Relaxed structures: Pm-3m SrZrO3(100) on P63/mmc WSe2(0001)

5 cells of SrZrO3(100) on 9 of WSe2(0001), with [011] along [1-100]; the film is strained by +1.4% and −2.4% in the plane and +0.5% along its normal. The learned potential PET-MAD placed the film on the substrate, for up to three pairs of terminations. DFT then relaxed up to 6 Å on each side of the interface, with the rest of the substrate held and the rest of the film rigid, and the same atoms of each slab alone.

The interface (75 O, 72 Se, 25 Sr, 36 W and 25 Zr atoms), relaxed in r2SCAN+rVV10:
233
Lattice="0 5.7146 0 -14.8469 -2.8573 0 0 0 60.48" pbc="T T F"
Se -13.191 -1.912 7.932
Se -14.841 0.946 7.932
Se -11.541 0.946 7.932
Se -8.242 0.946 7.932
Se -4.942 0.946 7.932
Se -1.643 0.946 7.932
Se -9.892 3.803 7.932
Se -6.592 3.803 7.932
Se -3.293 3.803 7.932
W -14.843 -0.959 9.595
W -11.544 -0.959 9.595
W -8.245 -0.959 9.595
W -13.194 1.898 9.595
W -9.894 1.898 9.595
W -6.595 1.898 9.595
W -3.296 1.898 9.595
W -4.945 4.755 9.595
W -1.646 4.755 9.595
Se -13.193 -1.912 11.256
Se -14.843 0.945 11.256
Se -11.544 0.945 11.256
Se -8.245 0.945 11.256
Se -4.945 0.945 11.256
Se -1.646 0.945 11.256
Se -9.894 3.803 11.256
Se -6.595 3.802 11.256
Se -3.296 3.803 11.256
Se -11.548 -0.952 14.572
Se -8.248 -0.952 14.572
Se -4.949 -0.952 14.572
Se -13.197 1.905 14.572
Se -9.898 1.905 14.572
Se -6.599 1.905 14.572
Se -3.299 1.905 14.572
Se 0 1.905 14.572
Se -1.65 4.762 14.572
W -13.197 -1.905 16.238
W -9.898 -1.905 16.238
W -11.548 0.952 16.238
W -8.248 0.952 16.238
W -4.949 0.952 16.238
W -1.65 0.952 16.238
W -6.599 3.81 16.238
W -3.299 3.81 16.238
W 0 3.81 16.238
Se -11.548 -0.952 17.904
Se -8.248 -0.952 17.904
Se -4.949 -0.952 17.904
Se -13.197 1.905 17.904
Se -9.898 1.905 17.904
Se -6.599 1.905 17.904
Se -3.299 1.905 17.904
Se 0 1.905 17.904
Se -1.65 4.762 17.904
Se -13.197 -1.905 21.113
Se -9.898 -1.905 21.113
Se -11.548 0.952 21.113
Se -8.248 0.952 21.113
Se -4.949 0.952 21.113
Se -1.65 0.952 21.113
Se -6.599 3.81 21.113
Se -3.299 3.81 21.113
Se 0 3.81 21.113
W -11.548 -0.952 22.78
W -8.248 -0.952 22.78
W -4.949 -0.952 22.78
W -13.197 1.905 22.78
W -9.898 1.905 22.78
W -6.599 1.905 22.78
W -3.299 1.905 22.78
W 0 1.905 22.78
W -1.65 4.762 22.78
Se -13.197 -1.905 24.446
Se -9.898 -1.905 24.446
Se -11.548 0.952 24.446
Se -8.248 0.952 24.446
Se -4.949 0.952 24.446
Se -1.65 0.952 24.446
Se -6.599 3.81 24.446
Se -3.299 3.81 24.446
Se 0 3.81 24.446
Se -13.204 -0.004 27.733
Se -6.605 -0.008 27.737
Se -11.55 2.848 27.742
Se -4.955 2.847 27.735
Se -9.904 -0.002 27.754
Se -3.302 -0.009 27.753
Se -8.252 2.845 27.757
Se -1.656 2.857 27.761
Se -0.003 5.703 27.752
W -14.835 -0.959 29.406
W -11.569 -0.96 29.401
W -8.245 -0.958 29.408
W -13.193 1.89 29.41
W -9.911 1.903 29.42
W -6.587 1.89 29.411
W -3.322 1.9 29.411
W -4.964 4.746 29.402
W -1.652 4.763 29.425
Se -13.204 -0.01 31.09
Se -9.913 -0.015 31.063
Se -6.608 -0.011 31.077
Se -3.323 -0.004 31.074
Se -8.238 2.849 31.068
Se -1.653 2.841 31.056
Se -14.834 2.858 31.076
Se -11.554 2.864 31.078
Se -4.954 2.854 31.091
O -12.004 1.35 33.706
O -6.019 1.431 33.707
O -0.123 4.236 34.047
Zr -10.528 -0.017 34.119
Zr -4.598 -0.016 34.076
Zr -13.453 2.775 34.07
Zr -7.517 2.782 34.114
Zr -1.598 2.814 34.095
O -9.014 1.373 34.208
O -3.068 1.378 34.194
O -0.095 1.368 34.215
O -3.118 4.243 34.176
O -6.088 4.274 34.207
O -11.975 -1.499 34.252
O -9.03 -1.482 34.373
Sr -1.588 -0.061 35.917
Sr -4.569 2.809 35.948
Sr -13.483 -0.06 35.952
Sr -7.546 -0.079 36.002
O -4.745 0.147 36.046
O -13.373 2.559 36.04
Sr -10.503 2.839 35.997
O -10.784 0.247 36.067
O -7.25 2.534 36.063
O -1.555 2.895 36.068
O -9.036 -1.492 37.791
O -11.75 -1.782 38.111
O -14.646 -1.165 38.055
O -6.32 -1.157 38.141
Zr -10.549 -0.077 38.116
Zr -4.56 -0.03 38.13
O -2.755 1.06 38.093
Zr -13.497 2.787 38.133
Zr -7.496 2.837 38.118
Zr -1.601 2.814 38.121
O -3.412 3.926 38.066
O -9.007 1.363 38.17
O -0.45 4.57 38.16
O -12.286 1.082 38.272
O -5.749 1.693 38.266
Sr -13.479 -0.046 40.18
O -10.51 -0.046 40.18
Sr -7.541 -0.046 40.18
O -4.571 -0.046 40.18
Sr -1.602 -0.046 40.18
O -13.479 2.811 40.18
Sr -10.51 2.811 40.18
O -7.541 2.811 40.18
Sr -4.571 2.811 40.18
O -1.602 2.811 40.18
O -11.995 -1.475 42.26
O -9.025 -1.475 42.26
Zr -10.51 -0.046 42.26
Zr -4.571 -0.046 42.26
O -11.995 1.383 42.26
O -9.025 1.383 42.26
O -6.056 1.383 42.26
O -3.087 1.383 42.26
O -0.117 1.383 42.26
Zr -13.479 2.811 42.26
Zr -7.541 2.811 42.26
Zr -1.602 2.811 42.26
O -6.056 4.24 42.26
O -3.087 4.24 42.26
O -0.117 4.24 42.26
Sr -13.479 -0.046 44.339
O -10.51 -0.046 44.339
Sr -7.541 -0.046 44.339
O -4.571 -0.046 44.339
Sr -1.602 -0.046 44.339
O -13.479 2.811 44.339
Sr -10.51 2.811 44.339
O -7.541 2.811 44.339
Sr -4.571 2.811 44.339
O -1.602 2.811 44.339
O -11.995 -1.475 46.419
O -9.025 -1.475 46.419
Zr -10.51 -0.046 46.419
Zr -4.571 -0.046 46.419
O -11.995 1.383 46.419
O -9.025 1.383 46.419
O -6.056 1.383 46.419
O -3.087 1.383 46.419
O -0.117 1.383 46.419
Zr -13.479 2.811 46.419
Zr -7.541 2.811 46.419
Zr -1.602 2.811 46.419
O -6.056 4.24 46.419
O -3.087 4.24 46.419
O -0.117 4.24 46.419
Sr -13.299 -0.009 48.434
Sr -7.36 -0.009 48.434
Sr -1.421 -0.009 48.434
Sr -10.329 2.849 48.434
Sr -4.39 2.849 48.434
O -10.629 -0.081 48.482
O -4.69 -0.082 48.482
O -13.598 2.776 48.482
O -7.659 2.776 48.482
O -1.72 2.776 48.482
O -9.118 -1.519 50.548
O -12.094 -1.423 50.537
O -12.087 1.338 50.548
O -6.148 1.338 50.548
O -0.21 1.338 50.548
O -9.125 1.434 50.537
O -3.186 1.434 50.537
O -3.179 4.196 50.548
O -6.155 4.291 50.537
O -0.216 4.291 50.537
Zr -10.5 -0.031 50.6
Zr -4.562 -0.031 50.6
Zr -13.47 2.827 50.6
Zr -7.531 2.827 50.6
Zr -1.592 2.827 50.6
Sr -13.267 0.031 52.385
Sr -7.328 0.031 52.385
Sr -1.39 0.031 52.385
Sr -10.298 2.888 52.385
Sr -4.359 2.888 52.385
O -10.732 -0.141 52.636
O -4.793 -0.141 52.636
O -13.701 2.717 52.636
O -7.762 2.717 52.636
O -1.824 2.717 52.636

The strained slab of Pm-3m SrZrO3(100) alone (75 O, 25 Sr and 25 Zr atoms), relaxed in r2SCAN+rVV10:
125
Lattice="0 5.7146 0 -14.8469 -2.8573 0 0 0 32" pbc="T T F"
O -11.941 -1.55 6.528
O -6.143 1.308 6.649
O -3.122 1.415 6.677
Zr -10.561 -0.096 6.946
Zr -4.592 0.006 6.913
O -0.111 1.407 6.913
Zr -7.532 2.779 6.942
Zr -13.451 2.865 6.95
Zr -1.634 2.791 6.969
O -6.017 4.196 7.043
O -8.99 -1.475 7.053
O -12.053 1.331 7.094
O -9.092 1.374 7.063
O -3.079 4.283 7.151
O -0.138 4.27 7.191
Sr -7.524 -0.038 8.742
Sr -1.596 -0.061 8.799
Sr -10.537 2.803 8.776
Sr -4.567 2.858 8.814
O -10.723 -0.296 8.9
Sr -13.533 0.012 8.853
O -4.672 0.25 8.876
O -1.76 2.506 8.911
O -7.376 2.624 8.895
O -13.251 3.134 8.895
O -0.167 4.311 10.663
O -8.693 -1.162 10.891
O -9.367 1.694 10.875
O -5.739 3.905 10.915
O -2.884 4.532 10.872
Zr -10.514 -0.071 10.963
Zr -4.625 -0.023 10.97
O -12.283 1.053 10.951
O -0.052 1.468 11.05
Zr -13.443 2.804 10.96
Zr -7.549 2.794 10.959
Zr -1.644 2.852 10.958
O -11.677 -1.808 11.117
O -6.423 1.031 11.069
O -3.372 1.664 11.084
Sr -13.494 -0.051 13.016
O -10.525 -0.05 13.016
Sr -7.555 -0.05 13.016
O -4.586 -0.051 13.016
Sr -1.617 -0.05 13.016
O -13.494 2.807 13.016
Sr -10.525 2.807 13.016
O -7.555 2.807 13.016
Sr -4.586 2.807 13.016
O -1.617 2.807 13.016
O -12.01 -1.479 15.096
O -9.04 -1.479 15.096
Zr -10.525 -0.05 15.096
Zr -4.586 -0.051 15.096
O -12.01 1.378 15.096
O -9.04 1.378 15.096
O -6.071 1.378 15.096
O -3.101 1.378 15.096
O -0.132 1.378 15.096
Zr -13.494 2.807 15.096
Zr -7.555 2.807 15.096
Zr -1.617 2.807 15.096
O -6.071 4.235 15.096
O -3.101 4.235 15.096
O -0.132 4.235 15.096
Sr -13.494 -0.051 17.175
O -10.525 -0.05 17.175
Sr -7.555 -0.05 17.175
O -4.586 -0.051 17.175
Sr -1.617 -0.05 17.175
O -13.494 2.807 17.175
Sr -10.525 2.807 17.175
O -7.555 2.807 17.175
Sr -4.586 2.807 17.175
O -1.617 2.807 17.175
O -12.01 -1.479 19.255
O -9.04 -1.479 19.255
Zr -10.525 -0.05 19.255
Zr -4.586 -0.051 19.255
O -12.01 1.378 19.255
O -9.04 1.378 19.255
O -6.071 1.378 19.255
O -3.101 1.378 19.255
O -0.132 1.378 19.255
Zr -13.494 2.807 19.255
Zr -7.555 2.807 19.255
Zr -1.617 2.807 19.255
O -6.071 4.235 19.255
O -3.101 4.235 19.255
O -0.132 4.235 19.255
O -10.643 -0.086 21.318
O -4.705 -0.086 21.318
Sr -13.313 -0.013 21.27
Sr -7.375 -0.013 21.27
Sr -1.436 -0.013 21.27
O -13.613 2.771 21.318
Sr -10.344 2.844 21.27
O -7.674 2.771 21.318
Sr -4.405 2.844 21.27
O -1.735 2.771 21.318
O -9.133 -1.523 23.384
O -12.109 -1.428 23.373
Zr -10.515 -0.035 23.436
Zr -4.576 -0.035 23.436
O -12.102 1.334 23.384
O -6.163 1.334 23.384
O -0.224 1.334 23.384
O -9.139 1.429 23.373
O -3.201 1.43 23.373
Zr -13.485 2.822 23.436
Zr -7.546 2.822 23.436
Zr -1.607 2.822 23.436
O -3.194 4.191 23.384
O -6.17 4.287 23.373
O -0.231 4.287 23.373
Sr -13.282 0.027 25.221
Sr -7.343 0.027 25.221
Sr -1.404 0.027 25.221
Sr -10.313 2.884 25.221
Sr -4.374 2.884 25.221
O -10.746 -0.145 25.472
O -4.808 -0.145 25.472
O -13.716 2.712 25.472
O -7.777 2.712 25.472
O -1.838 2.712 25.472

The interface (75 O, 72 Se, 25 Sr, 36 W and 25 Zr atoms), relaxed in r2SCAN+rVV10:
233
Lattice="0 5.7146 0 -14.8469 -2.8573 0 0 0 57.6" pbc="T T F"
Se -13.191 -1.912 6.51
Se -14.841 0.946 6.51
Se -11.541 0.946 6.51
Se -8.242 0.946 6.51
Se -4.942 0.946 6.51
Se -1.643 0.946 6.51
Se -9.892 3.803 6.51
Se -6.592 3.803 6.51
Se -3.293 3.803 6.51
W -14.843 -0.959 8.174
W -11.544 -0.959 8.174
W -8.245 -0.959 8.174
W -13.194 1.898 8.174
W -9.894 1.898 8.174
W -6.595 1.898 8.174
W -3.296 1.898 8.174
W -4.945 4.755 8.174
W -1.646 4.755 8.174
Se -13.193 -1.912 9.834
Se -14.843 0.945 9.834
Se -11.544 0.945 9.834
Se -8.245 0.945 9.834
Se -4.945 0.945 9.834
Se -1.646 0.945 9.834
Se -9.894 3.803 9.834
Se -6.595 3.802 9.834
Se -3.296 3.803 9.834
Se -11.548 -0.952 13.15
Se -8.248 -0.952 13.15
Se -4.949 -0.952 13.15
Se -13.197 1.905 13.15
Se -9.898 1.905 13.15
Se -6.599 1.905 13.15
Se -3.299 1.905 13.15
Se 0 1.905 13.15
Se -1.65 4.762 13.15
W -13.197 -1.905 14.816
W -9.898 -1.905 14.816
W -11.548 0.952 14.816
W -8.248 0.952 14.816
W -4.949 0.952 14.816
W -1.65 0.952 14.816
W -6.599 3.81 14.816
W -3.299 3.81 14.816
W 0 3.81 14.816
Se -11.548 -0.952 16.483
Se -8.248 -0.952 16.483
Se -4.949 -0.952 16.483
Se -13.197 1.905 16.483
Se -9.898 1.905 16.483
Se -6.599 1.905 16.483
Se -3.299 1.905 16.483
Se 0 1.905 16.483
Se -1.65 4.762 16.483
Se -13.197 -1.905 19.692
Se -9.898 -1.905 19.692
Se -11.548 0.952 19.692
Se -8.248 0.952 19.692
Se -4.949 0.952 19.692
Se -1.65 0.952 19.692
Se -6.599 3.81 19.692
Se -3.299 3.81 19.692
Se 0 3.81 19.692
W -11.548 -0.952 21.358
W -8.248 -0.952 21.358
W -4.949 -0.952 21.358
W -13.197 1.905 21.358
W -9.898 1.905 21.358
W -6.599 1.905 21.358
W -3.299 1.905 21.358
W 0 1.905 21.358
W -1.65 4.762 21.358
Se -13.197 -1.905 23.024
Se -9.898 -1.905 23.024
Se -11.548 0.952 23.024
Se -8.248 0.952 23.024
Se -4.949 0.952 23.024
Se -1.65 0.952 23.024
Se -6.599 3.81 23.024
Se -3.299 3.81 23.024
Se 0 3.81 23.024
Se -11.561 -0.93 26.305
Se -8.266 -0.928 26.302
Se -4.966 -0.931 26.292
Se -13.205 1.927 26.302
Se -9.912 1.929 26.308
Se -6.614 1.925 26.295
Se -3.312 1.929 26.292
Se -0.008 1.929 26.295
Se -1.66 4.788 26.298
W -13.212 -1.883 27.97
W -9.914 -1.879 27.974
W -11.562 0.972 27.973
W -8.256 0.977 27.969
W -4.963 0.974 27.96
W -1.659 0.984 27.96
W -6.612 3.828 27.962
W -3.317 3.835 27.957
W -0.009 3.831 27.963
Se -11.571 -0.93 29.646
Se -8.255 -0.933 29.628
Se -4.968 -0.925 29.632
Se -13.21 1.932 29.641
Se -9.909 1.922 29.637
Se -6.6 1.93 29.64
Se -3.317 1.928 29.62
Se -0.009 1.931 29.634
Se -1.664 4.782 29.62
O -13.81 -2.204 32.51
O -9.956 0.159 32.529
O -4.162 0.615 32.506
O -7.737 3.325 32.546
O -1.585 3.052 32.577
Sr -7.514 0.22 32.711
Sr -13.464 0.264 32.733
Sr -1.482 0.471 32.72
Sr -4.18 3.148 32.691
Sr -10.238 3.321 32.746
O -11.881 1.801 34.041
O -11.885 -1.054 34.444
O -5.615 4.348 34.373
Zr -13.39 -2.542 34.477
Zr -10.363 0.437 34.517
Zr -4.449 0.374 34.502
O -6.275 1.452 34.512
Zr -7.399 3.211 34.549
O -14.566 1.45 34.591
Zr -1.495 3.22 34.625
O -2.659 4.977 34.59
O -8.618 -0.752 34.809
O -0.303 1.494 34.805
O -9.2 2.148 34.757
O -3.304 2.135 34.783
O -4.542 0.285 36.624
O -10.638 0.41 36.617
O -13.175 3.145 36.599
O -7.208 3.234 36.644
Sr -1.569 0.342 36.702
Sr -13.349 0.389 36.725
Sr -7.33 0.389 36.691
Sr -10.48 3.266 36.708
Sr -4.515 3.277 36.718
O -1.485 3.366 36.68
Zr -13.367 -2.475 38.71
O -11.882 -1.046 38.71
O -8.913 -1.046 38.71
O -5.944 -1.046 38.71
Zr -10.398 0.382 38.71
Zr -4.459 0.382 38.71
O -11.882 1.811 38.71
O -8.913 1.811 38.71
O -5.944 1.811 38.71
O -2.974 1.811 38.71
O -0.005 1.811 38.71
Zr -7.428 3.24 38.71
Zr -1.49 3.239 38.71
O -2.974 4.668 38.71
O -0.005 4.668 38.71
O -13.367 -2.475 40.789
Sr -13.367 0.382 40.789
O -10.398 0.382 40.789
Sr -7.428 0.382 40.789
O -4.459 0.382 40.789
Sr -1.49 0.382 40.789
Sr -10.398 3.24 40.789
O -7.428 3.24 40.789
Sr -4.459 3.24 40.789
O -1.49 3.239 40.789
Zr -13.367 -2.475 42.869
O -11.882 -1.046 42.869
O -8.913 -1.046 42.869
O -5.944 -1.046 42.869
Zr -10.398 0.382 42.869
Zr -4.459 0.382 42.869
O -11.882 1.811 42.869
O -8.913 1.811 42.869
O -5.944 1.811 42.869
O -2.974 1.811 42.869
O -0.005 1.811 42.869
Zr -7.428 3.24 42.869
Zr -1.49 3.239 42.869
O -2.974 4.668 42.869
O -0.005 4.668 42.869
O -13.367 -2.475 44.949
Sr -13.367 0.382 44.949
O -10.398 0.382 44.949
Sr -7.428 0.382 44.949
O -4.459 0.382 44.949
Sr -1.49 0.382 44.949
Sr -10.398 3.24 44.949
O -7.428 3.24 44.949
Sr -4.459 3.24 44.949
O -1.49 3.239 44.949
Zr -13.369 -2.475 47
O -11.877 -1.052 47.008
O -5.939 -1.052 47.008
O -8.911 -1.046 47
Zr -10.4 0.382 47
Zr -4.461 0.382 47
O -11.881 1.812 47
O -8.908 1.806 47.008
O -5.942 1.812 47
O -2.969 1.806 47.008
O -0.003 1.812 47
Zr -7.43 3.239 47
Zr -1.491 3.239 47
O -2.972 4.669 47
O 0 4.663 47.008
O -13.361 -2.479 49.095
O -10.391 0.378 49.095
O -4.453 0.378 49.095
O -7.422 3.235 49.095
O -1.483 3.236 49.095
Sr -13.377 0.384 49.207
Sr -7.438 0.384 49.207
Sr -1.499 0.384 49.207
Sr -10.407 3.242 49.207
Sr -4.468 3.242 49.207
O -11.879 -1.053 51.048
O -5.94 -1.053 51.048
O -8.912 -1.049 51.036
O -11.881 1.808 51.036
O -8.91 1.804 51.048
O -5.943 1.808 51.036
O -2.971 1.804 51.048
O -0.004 1.808 51.036
O -2.973 4.666 51.036
O -0.001 4.662 51.048
Zr -13.371 -2.477 51.054
Zr -10.402 0.38 51.054
Zr -4.463 0.38 51.054
Zr -7.432 3.237 51.054
Zr -1.494 3.237 51.054

The strained slab of Pm-3m SrZrO3(100) alone (75 O, 25 Sr and 25 Zr atoms), relaxed in r2SCAN+rVV10:
125
Lattice="0 5.7146 0 -14.8469 -2.8573 0 0 0 32" pbc="T T F"
O -6.992 2.969 6.745
O -1.801 2.992 6.721
O -10.803 0.618 6.761
O -4.373 0.575 6.805
O -13.047 3.126 6.776
Sr -1.807 0.482 6.917
Sr -13.242 0.571 6.936
Sr -4.475 3.149 6.94
Sr -7.354 0.51 6.981
Sr -10.567 3.159 6.996
O -8.925 -1.053 8.284
O -0.347 5.008 8.591
O -14.507 -0.66 8.726
O -8.88 1.798 8.693
Zr -7.398 3.312 8.713
Zr -1.501 3.256 8.71
Zr -13.409 -2.431 8.771
O -6.247 -0.658 8.832
Zr -10.428 0.332 8.752
O -3.288 4.372 8.794
Zr -4.462 0.411 8.853
O -11.607 -1.367 8.978
O -12.163 1.535 9.034
O -2.644 1.496 9.002
O -5.624 2.155 9.037
O -10.157 0.347 10.849
O -7.632 3.34 10.83
O -1.424 3.345 10.844
O -13.591 -2.47 10.867
O -4.432 0.254 10.906
Sr -1.451 0.348 10.943
Sr -13.468 0.39 10.914
Sr -10.319 3.233 10.94
Sr -4.344 3.289 10.928
Sr -7.469 0.385 10.957
Zr -13.369 -2.468 12.936
O -11.885 -1.04 12.936
O -8.915 -1.039 12.936
O -5.946 -1.039 12.936
Zr -10.4 0.389 12.936
Zr -4.461 0.389 12.936
O -11.885 1.818 12.936
O -8.915 1.818 12.936
O -5.946 1.818 12.936
O -2.976 1.818 12.936
O -0.007 1.818 12.936
Zr -7.431 3.246 12.936
Zr -1.492 3.246 12.936
O -2.976 4.675 12.936
O -0.007 4.675 12.936
O -13.369 -2.468 15.015
Sr -13.369 0.389 15.015
O -10.4 0.389 15.015
Sr -7.431 0.389 15.015
O -4.461 0.389 15.015
Sr -1.492 0.389 15.015
Sr -10.4 3.246 15.015
O -7.431 3.246 15.015
Sr -4.461 3.246 15.015
O -1.492 3.246 15.015
Zr -13.369 -2.468 17.095
O -11.885 -1.04 17.095
O -8.915 -1.039 17.095
O -5.946 -1.039 17.095
Zr -10.4 0.389 17.095
Zr -4.461 0.389 17.095
O -11.885 1.818 17.095
O -8.915 1.818 17.095
O -5.946 1.818 17.095
O -2.976 1.818 17.095
O -0.007 1.818 17.095
Zr -7.431 3.246 17.095
Zr -1.492 3.246 17.095
O -2.976 4.675 17.095
O -0.007 4.675 17.095
O -13.369 -2.468 19.174
Sr -13.369 0.389 19.174
O -10.4 0.389 19.174
Sr -7.431 0.389 19.174
O -4.461 0.389 19.174
Sr -1.492 0.389 19.174
Sr -10.4 3.246 19.174
O -7.431 3.246 19.174
Sr -4.461 3.246 19.174
O -1.492 3.246 19.174
Zr -13.371 -2.469 21.226
O -11.88 -1.045 21.234
O -8.913 -1.039 21.226
O -5.941 -1.045 21.234
Zr -10.402 0.389 21.226
Zr -4.463 0.389 21.226
O -11.883 1.818 21.226
O -8.91 1.813 21.234
O -5.944 1.818 21.226
O -2.971 1.813 21.234
O -0.005 1.818 21.226
Zr -7.432 3.246 21.226
Zr -1.494 3.246 21.226
O -2.974 4.676 21.226
O -0.002 4.67 21.234
O -13.363 -2.472 23.321
O -10.394 0.385 23.321
O -4.455 0.385 23.321
O -7.424 3.242 23.321
O -1.486 3.242 23.321
Sr -13.379 0.391 23.433
Sr -7.44 0.391 23.433
Sr -1.501 0.391 23.433
Sr -10.409 3.249 23.433
Sr -4.471 3.249 23.433
Zr -13.373 -2.47 25.28
O -11.881 -1.046 25.274
O -8.914 -1.042 25.262
O -5.942 -1.046 25.274
Zr -10.404 0.387 25.28
Zr -4.465 0.387 25.28
O -11.884 1.815 25.262
O -8.912 1.811 25.274
O -5.945 1.815 25.262
O -2.973 1.811 25.274
O -0.006 1.815 25.262
Zr -7.434 3.244 25.28
Zr -1.496 3.244 25.28
O -2.975 4.673 25.262
O -0.004 4.668 25.274
